Relaxed structures from a DFT study of interstitial Cu at the coherent twin boundary on (111) in SiC (F-43m)

They can include metastable forms and reference structures, such as a clean host or a free molecule. Learned potentials proposed many of the starting structures, and made any amorphous part.

A guest at one site (C168CuSi168, charge +1), relaxed in r2SCAN:
337
Lattice="9.2414 -5.3355 0 0 10.671 0 0 0 35.2273" pbc="T T T"
C 4.622 -2.668 1.875
C 7.702 -2.668 1.875
C 0.001 0 1.875
C 3.081 0 1.875
C 6.162 0 1.875
C 1.541 2.668 1.875
C 4.621 2.668 1.875
C 7.702 2.668 1.875
C 0.001 5.336 1.875
C 3.081 5.336 1.875
C 6.162 5.336 1.875
C 1.541 8.003 1.875
Si 6.162 -3.557 2.498
Si 1.541 -0.889 2.498
Si 4.622 -0.889 2.498
Si 7.702 -0.889 2.498
Si 0.001 1.779 2.498
Si 3.081 1.779 2.498
Si 6.162 1.779 2.498
Si 1.541 4.446 2.498
Si 4.622 4.446 2.498
Si 7.702 4.446 2.498
Si 0.001 7.114 2.498
Si 3.081 7.114 2.498
C 6.162 -3.557 4.388
C 1.541 -0.889 4.387
C 4.622 -0.889 4.387
C 7.702 -0.889 4.388
C 0.001 1.779 4.388
C 3.081 1.779 4.387
C 6.162 1.779 4.387
C 1.541 4.446 4.387
C 4.622 4.446 4.387
C 7.702 4.446 4.387
C 0.001 7.114 4.387
C 3.081 7.114 4.387
Si 7.702 -4.446 5.009
Si 3.081 -1.779 5.008
Si 6.162 -1.778 5.008
Si 1.541 0.889 5.008
Si 4.622 0.889 5.008
Si 7.702 0.89 5.008
Si 0.001 3.557 5.009
Si 3.081 3.557 5.008
Si 6.162 3.557 5.008
Si 1.541 6.225 5.008
Si 4.621 6.225 5.008
Si 0.001 8.893 5.008
C 7.702 -4.446 6.899
C 3.082 -1.779 6.899
C 6.162 -1.778 6.899
C 1.541 0.889 6.899
C 4.622 0.889 6.899
C 7.702 0.89 6.899
C 0.001 3.558 6.899
C 3.081 3.557 6.899
C 6.161 3.557 6.899
C 1.541 6.225 6.899
C 4.621 6.225 6.899
C 0.001 8.893 6.899
Si 4.622 -2.668 7.524
Si 7.702 -2.667 7.523
Si 0.001 0 7.523
Si 3.082 -0.001 7.523
Si 6.162 0 7.524
Si 1.541 2.668 7.523
Si 4.621 2.667 7.524
Si 7.702 2.668 7.524
Si 0.001 5.337 7.523
Si 3.081 5.336 7.524
Si 6.161 5.335 7.523
Si 1.541 8.004 7.524
C 4.623 -2.669 9.422
C 7.702 -2.668 9.421
C 0.001 0 9.421
C 3.084 -0.001 9.42
C 6.163 0 9.422
C 1.541 2.668 9.421
C 4.62 2.667 9.422
C 7.701 2.669 9.422
C 0.001 5.339 9.42
C 3.08 5.335 9.422
C 6.159 5.334 9.42
C 1.542 8.005 9.422
Si 3.084 -1.78 10.038
Si 6.162 -1.778 10.038
Si 1.544 0.888 10.032
Si 4.624 0.888 10.038
Si 7.702 0.892 10.038
Si 0.001 3.56 10.032
Si 3.081 3.557 10.038
Si 6.159 3.556 10.038
Si 1.541 6.228 10.038
Si 4.619 6.223 10.038
Si 7.699 6.223 10.032
Si 0.001 8.893 10.038
C 3.086 -1.781 11.932
C 6.162 -1.779 11.935
C 1.546 0.886 11.926
C 4.626 0.886 11.932
C 7.702 0.895 11.932
C 0.001 3.563 11.926
C 3.081 3.557 11.935
C 6.157 3.555 11.932
C 1.541 6.23 11.932
C 4.617 6.222 11.932
C 7.697 6.222 11.926
C 0.001 8.893 11.935
Si 1.548 -0.894 12.543
Si 7.702 -0.881 12.543
Si 0.001 1.778 12.518
Si 3.089 1.775 12.543
Si 7.695 4.442 12.543
Si 1.541 4.455 12.543
Si 6.154 7.11 12.543
Si 4.623 -0.89 12.558
Si 6.162 1.778 12.557
Si 4.62 4.446 12.558
Si 0.001 7.115 12.558
Si 3.081 7.114 12.557
C 7.695 -0.863 14.442
C 0.001 1.778 14.374
C 3.108 1.771 14.442
C 7.682 4.427 14.442
C 1.548 4.473 14.442
C 6.135 7.106 14.442
C 1.561 9.763 14.442
C 4.622 -0.89 14.456
C 6.162 1.778 14.454
C 4.621 4.446 14.456
C 0.001 7.114 14.456
C 3.081 7.114 14.454
Si 7.617 -2.619 15.013
Si 1.626 2.717 15.013
Si 0.001 10.573 15.013
Si 3.086 -0.003 15.083
Si 6.151 0.011 15.087
Si 4.636 2.671 15.087
Si 7.697 2.653 15.087
Si 0.001 5.341 15.083
Si 3.092 5.346 15.087
Si 6.156 5.332 15.083
Si 1.545 7.989 15.087
Si 4.607 8.007 15.087
Cu 0.001 1.778 16.343
C 7.638 -2.631 17.006
C 3.105 -0.014 16.975
C 6.16 0.005 16.978
C 1.605 2.705 17.006
C 4.627 2.667 16.978
C 7.698 2.663 16.978
C 3.083 5.34 16.978
C 6.138 5.321 16.975
C 0.001 5.363 16.975
C 1.544 7.999 16.978
C 4.616 8.002 16.978
C 0.001 10.597 17.006
Si 6.131 -1.761 17.626
Si 4.632 0.894 17.615
Si 7.692 0.896 17.616
Si 6.161 3.545 17.616
Si 3.112 3.575 17.626
Si 1.551 6.231 17.615
Si 4.611 6.23 17.616
Si 0.001 8.856 17.626
Si 3.082 8.88 17.616
Si 1.625 0.841 17.683
Si 0.001 3.653 17.683
Si 7.618 6.176 17.683
C 6.154 -1.775 19.506
C 1.547 0.885 19.53
C 4.621 0.891 19.5
C 7.7 0.888 19.5
C 0.001 3.564 19.53
C 3.088 3.561 19.506
C 6.163 3.556 19.5
C 1.542 6.223 19.5
C 4.622 6.226 19.5
C 7.695 6.221 19.53
C 0.001 8.884 19.506
C 3.079 8.892 19.5
Si 6.15 -3.551 20.149
Si 4.616 -0.886 20.141
Si 7.69 -0.883 20.149
Si 0.001 1.778 20.145
Si 3.092 1.785 20.149
Si 6.161 1.778 20.137
Si 4.627 4.449 20.141
Si 7.702 4.433 20.149
Si 1.552 4.452 20.149
Si 0.001 7.107 20.141
Si 3.081 7.114 20.137
Si 1.54 9.768 20.149
C 6.159 -3.556 22.023
C 4.619 -0.888 22.019
C 7.699 -0.888 22.023
C 0.001 1.778 22.02
C 3.084 1.78 22.023
C 6.162 1.778 22.017
C 1.544 4.447 22.023
C 4.624 4.447 22.019
C 7.702 4.443 22.023
C 0.001 7.111 22.019
C 3.081 7.114 22.017
C 1.54 9.778 22.023
Si 4.619 -2.666 22.654
Si 7.7 -2.667 22.655
Si 3.081 0 22.655
Si 6.159 0.001 22.654
Si 1.542 2.668 22.655
Si 4.624 2.669 22.654
Si 7.702 2.664 22.654
Si 0.001 5.335 22.655
Si 3.084 5.336 22.654
Si 6.162 5.335 22.655
Si 1.541 8 22.655
Si 0.001 10.669 22.655
C 4.62 -2.667 24.532
C 7.702 -2.668 24.532
C 0.001 0 24.532
C 3.081 0 24.532
C 6.16 0 24.532
C 1.541 2.667 24.532
C 4.622 2.668 24.532
C 7.702 2.666 24.532
C 0.001 5.335 24.532
C 3.082 5.336 24.532
C 6.162 5.335 24.532
C 1.541 8.002 24.532
Si 7.702 -4.447 25.169
Si 3.08 -1.779 25.169
Si 6.161 -1.779 25.169
Si 1.541 0.889 25.169
Si 4.621 0.889 25.169
Si 7.702 0.888 25.169
Si 0.001 3.557 25.169
Si 3.082 3.557 25.169
Si 6.162 3.557 25.169
Si 1.541 6.224 25.169
Si 4.622 6.225 25.169
Si 0.001 8.891 25.169
C 7.702 -4.446 27.055
C 3.081 -1.779 27.055
C 6.161 -1.779 27.054
C 1.541 0.889 27.055
C 4.621 0.889 27.055
C 7.702 0.889 27.055
C 0.001 3.557 27.055
C 3.081 3.557 27.054
C 6.162 3.557 27.055
C 1.541 6.224 27.055
C 4.622 6.225 27.055
C 0.001 8.892 27.054
Si 4.621 -2.668 27.684
Si 7.702 -2.668 27.683
Si 0.001 0 27.684
Si 3.081 0 27.684
Si 6.161 0 27.684
Si 1.541 2.668 27.684
Si 4.621 2.668 27.684
Si 7.702 2.667 27.684
Si 0.001 5.335 27.684
Si 3.081 5.335 27.684
Si 6.162 5.335 27.684
Si 1.541 8.003 27.684
C 4.621 -2.668 29.565
C 7.702 -2.668 29.565
C 0.001 0 29.565
C 3.081 0 29.565
C 6.162 0 29.565
C 1.541 2.668 29.565
C 4.621 2.668 29.565
C 7.702 2.668 29.565
C 0.001 5.335 29.565
C 3.081 5.335 29.565
C 6.162 5.335 29.565
C 1.541 8.003 29.565
Si 6.162 -3.557 30.194
Si 1.541 -0.889 30.194
Si 4.621 -0.889 30.194
Si 7.702 -0.889 30.194
Si 0.001 1.778 30.194
Si 3.081 1.778 30.194
Si 6.162 1.778 30.194
Si 1.541 4.446 30.194
Si 4.621 4.446 30.194
Si 7.702 4.446 30.194
Si 0.001 7.114 30.194
Si 3.081 7.114 30.194
C 6.162 -3.557 32.077
C 1.541 -0.889 32.077
C 4.621 -0.889 32.077
C 7.702 -0.889 32.077
C 0.001 1.778 32.077
C 3.081 1.778 32.077
C 6.162 1.778 32.077
C 1.541 4.446 32.077
C 4.621 4.446 32.077
C 7.702 4.446 32.077
C 0.001 7.114 32.077
C 3.081 7.114 32.077
Si 7.702 -4.446 32.704
Si 3.081 -1.779 32.704
Si 6.162 -1.779 32.704
Si 1.541 0.889 32.704
Si 4.621 0.889 32.704
Si 7.702 0.889 32.704
Si 0.001 3.557 32.704
Si 3.081 3.557 32.704
Si 6.162 3.557 32.704
Si 1.541 6.225 32.704
Si 4.621 6.225 32.704
Si 0.001 8.892 32.704
C 7.702 -4.446 34.59
C 3.081 -1.778 34.59
C 6.162 -1.778 34.59
C 1.541 0.889 34.59
C 4.621 0.889 34.59
C 7.702 0.889 34.59
C 0.001 3.557 34.59
C 3.081 3.557 34.59
C 6.162 3.557 34.59
C 1.541 6.225 34.59
C 4.621 6.225 34.59
C 0.001 8.893 34.59
Si 4.621 -2.668 35.215
Si 7.702 -2.668 35.215
Si 0.001 0 35.215
Si 3.081 0 35.215
Si 6.162 0 35.215
Si 1.541 2.668 35.215
Si 4.621 2.668 35.215
Si 7.702 2.668 35.215
Si 0.001 5.336 35.215
Si 3.081 5.336 35.215
Si 6.162 5.336 35.215
Si 1.541 8.003 35.215

A guest at one site (C168CuSi168, charge +1), relaxed in r2SCAN:
337
Lattice="9.2414 -5.3355 0 0 10.671 0 0 0 35.2273" pbc="T T T"
Si 9.239 -5.334 0.004
Si 4.619 -2.666 0.005
Si 7.699 -2.667 0.005
Si 3.078 0.001 0.005
Si 6.159 0.001 0.004
Si 9.24 0.001 0.005
Si 1.538 2.669 0.005
Si 4.618 2.669 0.005
Si 7.699 2.669 0.005
Si 3.078 5.337 0.004
Si 6.158 5.337 0.005
Si 1.538 8.005 0.005
C 9.239 -5.334 1.884
C 4.619 -2.666 1.885
C 7.699 -2.667 1.885
C 3.078 0.001 1.885
C 6.159 0.001 1.884
C 9.239 0.001 1.885
C 1.538 2.669 1.885
C 4.618 2.669 1.885
C 7.699 2.669 1.885
C 3.078 5.337 1.884
C 6.158 5.337 1.885
C 1.538 8.005 1.885
Si 6.159 -3.556 2.515
Si 9.239 -3.556 2.515
Si 1.538 -0.888 2.515
Si 4.619 -0.888 2.515
Si 7.699 -0.888 2.515
Si 3.078 1.78 2.516
Si 6.159 1.78 2.515
Si 9.239 1.78 2.515
Si 1.538 4.448 2.515
Si 4.618 4.448 2.515
Si 7.699 4.448 2.515
Si 3.078 7.115 2.515
C 6.159 -3.556 4.397
C 9.239 -3.556 4.397
C 1.538 -0.888 4.397
C 4.618 -0.888 4.397
C 7.699 -0.888 4.397
C 3.078 1.78 4.397
C 6.159 1.78 4.397
C 9.239 1.78 4.397
C 1.538 4.448 4.397
C 4.618 4.448 4.397
C 7.699 4.448 4.397
C 3.078 7.115 4.397
Si 7.699 -4.445 5.026
Si 3.078 -1.777 5.026
Si 6.159 -1.777 5.026
Si 9.239 -1.777 5.026
Si 1.538 0.891 5.026
Si 4.618 0.891 5.026
Si 7.699 0.891 5.026
Si 3.078 3.558 5.026
Si 6.159 3.558 5.026
Si 9.239 3.558 5.026
Si 1.538 6.226 5.026
Si 4.618 6.226 5.026
C 7.699 -4.445 6.909
C 3.078 -1.777 6.909
C 6.159 -1.777 6.909
C 9.239 -1.777 6.909
C 1.538 0.891 6.909
C 4.618 0.891 6.909
C 7.699 0.891 6.909
C 3.078 3.558 6.909
C 6.159 3.558 6.909
C 9.239 3.558 6.909
C 1.538 6.226 6.909
C 4.618 6.226 6.909
Si 9.239 -5.334 7.541
Si 4.618 -2.666 7.541
Si 7.699 -2.666 7.541
Si 3.078 0.001 7.541
Si 6.159 0.001 7.541
Si 9.239 0.001 7.541
Si 1.538 2.669 7.541
Si 4.618 2.669 7.541
Si 7.699 2.669 7.541
Si 3.078 5.337 7.541
Si 6.159 5.337 7.541
Si 1.538 8.005 7.541
C 9.239 -5.334 9.431
C 4.618 -2.666 9.431
C 7.699 -2.666 9.431
C 3.078 0.001 9.431
C 6.159 0.001 9.431
C 9.239 0.001 9.431
C 1.538 2.669 9.431
C 4.618 2.669 9.431
C 7.699 2.669 9.431
C 3.078 5.337 9.431
C 6.159 5.337 9.431
C 1.538 8.005 9.431
Si 7.699 -4.445 10.055
Si 3.078 -1.777 10.055
Si 6.159 -1.777 10.055
Si 9.239 -1.777 10.055
Si 1.538 0.891 10.055
Si 4.618 0.891 10.055
Si 7.699 0.891 10.055
Si 3.078 3.558 10.055
Si 6.159 3.558 10.055
Si 9.239 3.558 10.055
Si 1.538 6.226 10.055
Si 4.618 6.226 10.055
C 7.699 -4.445 11.942
C 3.078 -1.777 11.942
C 6.159 -1.777 11.942
C 9.239 -1.777 11.942
C 1.538 0.891 11.941
C 4.618 0.891 11.941
C 7.699 0.891 11.942
C 3.078 3.558 11.941
C 6.159 3.558 11.942
C 9.239 3.558 11.942
C 1.538 6.226 11.942
C 4.618 6.226 11.942
Si 6.159 -3.556 12.566
Si 9.239 -3.556 12.566
Si 1.538 -0.888 12.566
Si 4.619 -0.888 12.566
Si 7.699 -0.888 12.566
Si 3.078 1.78 12.565
Si 6.159 1.78 12.566
Si 9.239 1.78 12.566
Si 1.538 4.448 12.566
Si 4.618 4.448 12.566
Si 7.699 4.448 12.566
Si 3.078 7.115 12.566
C 6.159 -3.556 14.455
C 9.239 -3.556 14.455
C 1.538 -0.888 14.455
C 4.619 -0.888 14.455
C 7.699 -0.888 14.455
C 3.078 1.78 14.454
C 6.159 1.78 14.455
C 9.239 1.78 14.455
C 1.538 4.448 14.455
C 4.618 4.448 14.455
C 7.699 4.448 14.455
C 3.078 7.116 14.455
Si 9.239 -5.334 15.077
Si 4.619 -2.666 15.077
Si 7.699 -2.667 15.077
Si 3.078 0.002 15.076
Si 6.159 0.001 15.077
Si 9.239 0.001 15.077
Si 1.538 2.669 15.076
Si 4.618 2.669 15.076
Si 7.699 2.669 15.077
Si 3.078 5.337 15.077
Si 6.158 5.337 15.077
Si 1.538 8.005 15.077
C 9.239 -5.334 16.968
C 4.619 -2.666 16.968
C 7.699 -2.667 16.968
C 3.078 0.002 16.967
C 6.159 0.001 16.968
C 9.24 0.001 16.968
C 1.538 2.669 16.967
C 4.618 2.669 16.967
C 7.699 2.669 16.968
C 3.078 5.337 16.968
C 6.158 5.337 16.968
C 1.538 8.005 16.968
Si 7.698 -4.445 17.588
Si 3.078 -1.776 17.587
Si 6.159 -1.778 17.588
Si 9.24 -1.778 17.587
Si 1.538 0.891 17.587
Si 4.619 0.891 17.587
Si 7.699 0.89 17.588
Si 3.078 3.558 17.587
Si 6.158 3.558 17.587
Si 9.239 3.558 17.588
Si 1.538 6.227 17.588
Si 4.618 6.227 17.588
C 3.078 -1.775 19.479
C 6.16 -1.778 19.481
C 1.538 0.89 19.48
C 4.619 0.89 19.48
C 7.7 0.89 19.481
C 0 3.557 19.479
C 3.078 3.559 19.48
C 6.157 3.557 19.479
C 9.238 3.558 19.481
C 1.538 6.228 19.481
C 4.618 6.228 19.481
C 7.698 6.225 19.481
Si 6.159 -3.556 20.103
Si 9.238 -3.557 20.098
Si 4.62 -0.888 20.098
Si 7.703 -0.89 20.098
Si 3.078 1.78 20.098
Si 6.16 1.779 20.098
Si 9.239 1.78 20.103
Si 1.538 4.449 20.098
Si 4.618 4.449 20.098
Si 7.695 4.445 20.098
Si 3.078 7.12 20.098
Si 1.537 9.783 20.098
C 6.159 -3.556 21.999
C 9.237 -3.559 21.993
C 4.622 -0.888 21.993
C 7.707 -0.893 21.992
C 3.078 1.78 21.995
C 6.161 1.776 21.993
C 9.239 1.78 21.999
C 7.69 4.443 21.992
C 1.54 4.451 21.993
C 4.617 4.451 21.993
C 3.078 7.125 21.992
C 1.534 9.783 21.993
Si 4.62 -2.664 22.618
Si 7.7 -2.669 22.618
Si 3.078 -0.003 22.603
Si 6.171 -0.006 22.599
Si 1.535 2.671 22.603
Si 4.622 2.671 22.603
Si 7.698 2.666 22.618
Si 0 5.337 22.618
Si 6.156 5.337 22.618
Si 9.227 5.33 22.599
Si 3.078 5.351 22.599
Si 1.536 8.007 22.618
C 4.622 -2.661 24.515
C 7.702 -2.672 24.515
C 3.078 -0.011 24.5
C 6.197 -0.021 24.491
C 1.527 2.675 24.5
C 4.629 2.675 24.5
C 7.696 2.663 24.515
C 0.004 5.337 24.515
C 6.152 5.337 24.515
C 9.201 5.315 24.491
C 3.078 5.381 24.491
C 1.534 8.01 24.515
Si 6.167 -1.789 25.148
Si 9.233 -1.774 25.144
Si 1.47 0.851 25.084
Si 4.686 0.851 25.084
Si 7.713 0.889 25.148
Si 9.231 3.547 25.148
Si 3.078 3.636 25.084
Si 6.165 3.562 25.144
Si 1.532 6.239 25.148
Si 4.624 6.239 25.148
Si 7.685 6.225 25.148
Si 3.078 8.887 25.144
Cu 3.078 1.78 26.461
C 6.161 -1.782 27.045
C 9.211 -1.761 27.044
C 7.705 0.891 27.045
C 6.187 3.574 27.044
C 9.237 3.553 27.045
C 1.535 6.231 27.045
C 4.622 6.231 27.045
C 7.693 6.226 27.045
C 3.078 8.861 27.044
C 1.472 0.852 27.068
C 4.684 0.852 27.068
C 3.078 3.634 27.068
Si 4.629 -2.674 27.681
Si 7.688 -2.672 27.681
Si 3.078 -0.104 27.748
Si 6.192 -0.018 27.692
Si 9.238 0.014 27.681
Si 1.447 2.722 27.748
Si 4.71 2.722 27.748
Si 7.71 2.663 27.681
Si 6.16 5.349 27.681
Si 9.206 5.317 27.692
Si 3.078 5.376 27.692
Si 1.527 7.997 27.681
C 4.62 -2.666 29.566
C 7.699 -2.668 29.566
C 3.078 -0.008 29.594
C 6.165 -0.002 29.572
C 1.53 2.673 29.594
C 4.626 2.673 29.594
C 7.699 2.667 29.566
C -0.001 5.338 29.566
C 3.078 5.344 29.572
C 6.157 5.338 29.566
C 9.233 5.333 29.572
C 1.536 8.005 29.566
Si 6.159 -3.556 30.204
Si 9.227 -3.562 30.215
Si 4.63 -0.895 30.215
Si 7.704 -0.891 30.207
Si 3.078 1.78 30.209
Si 6.171 1.773 30.215
Si 9.239 1.78 30.204
Si 7.694 4.444 30.207
Si 1.538 4.461 30.215
Si 4.619 4.461 30.215
Si 3.078 7.122 30.207
Si 1.526 9.776 30.215
C 6.159 -3.556 32.084
C 9.237 -3.558 32.089
C 4.621 -0.889 32.089
C 7.701 -0.889 32.085
C 3.078 1.78 32.084
C 6.161 1.778 32.089
C 9.239 1.78 32.084
C 7.697 4.446 32.085
C 1.538 4.451 32.089
C 4.618 4.451 32.089
C 3.078 7.118 32.085
C 1.535 9.782 32.089
Si 3.078 -1.777 32.722
Si 6.162 -1.779 32.721
Si 9.24 -1.777 32.722
Si 1.537 0.89 32.721
Si 4.62 0.89 32.721
Si 7.702 0.889 32.721
Si 3.078 3.56 32.721
Si 6.158 3.558 32.722
Si 9.236 3.557 32.721
Si 1.538 6.229 32.721
Si 4.618 6.229 32.721
Si 7.696 6.224 32.721
C 3.078 -1.777 34.6
C 6.16 -1.778 34.6
C 9.24 -1.777 34.6
C 1.538 0.891 34.599
C 4.618 0.891 34.599
C 7.7 0.89 34.6
C 3.078 3.558 34.599
C 6.158 3.558 34.6
C 9.238 3.558 34.6
C 1.538 6.227 34.6
C 4.618 6.227 34.6
C 7.698 6.225 34.6
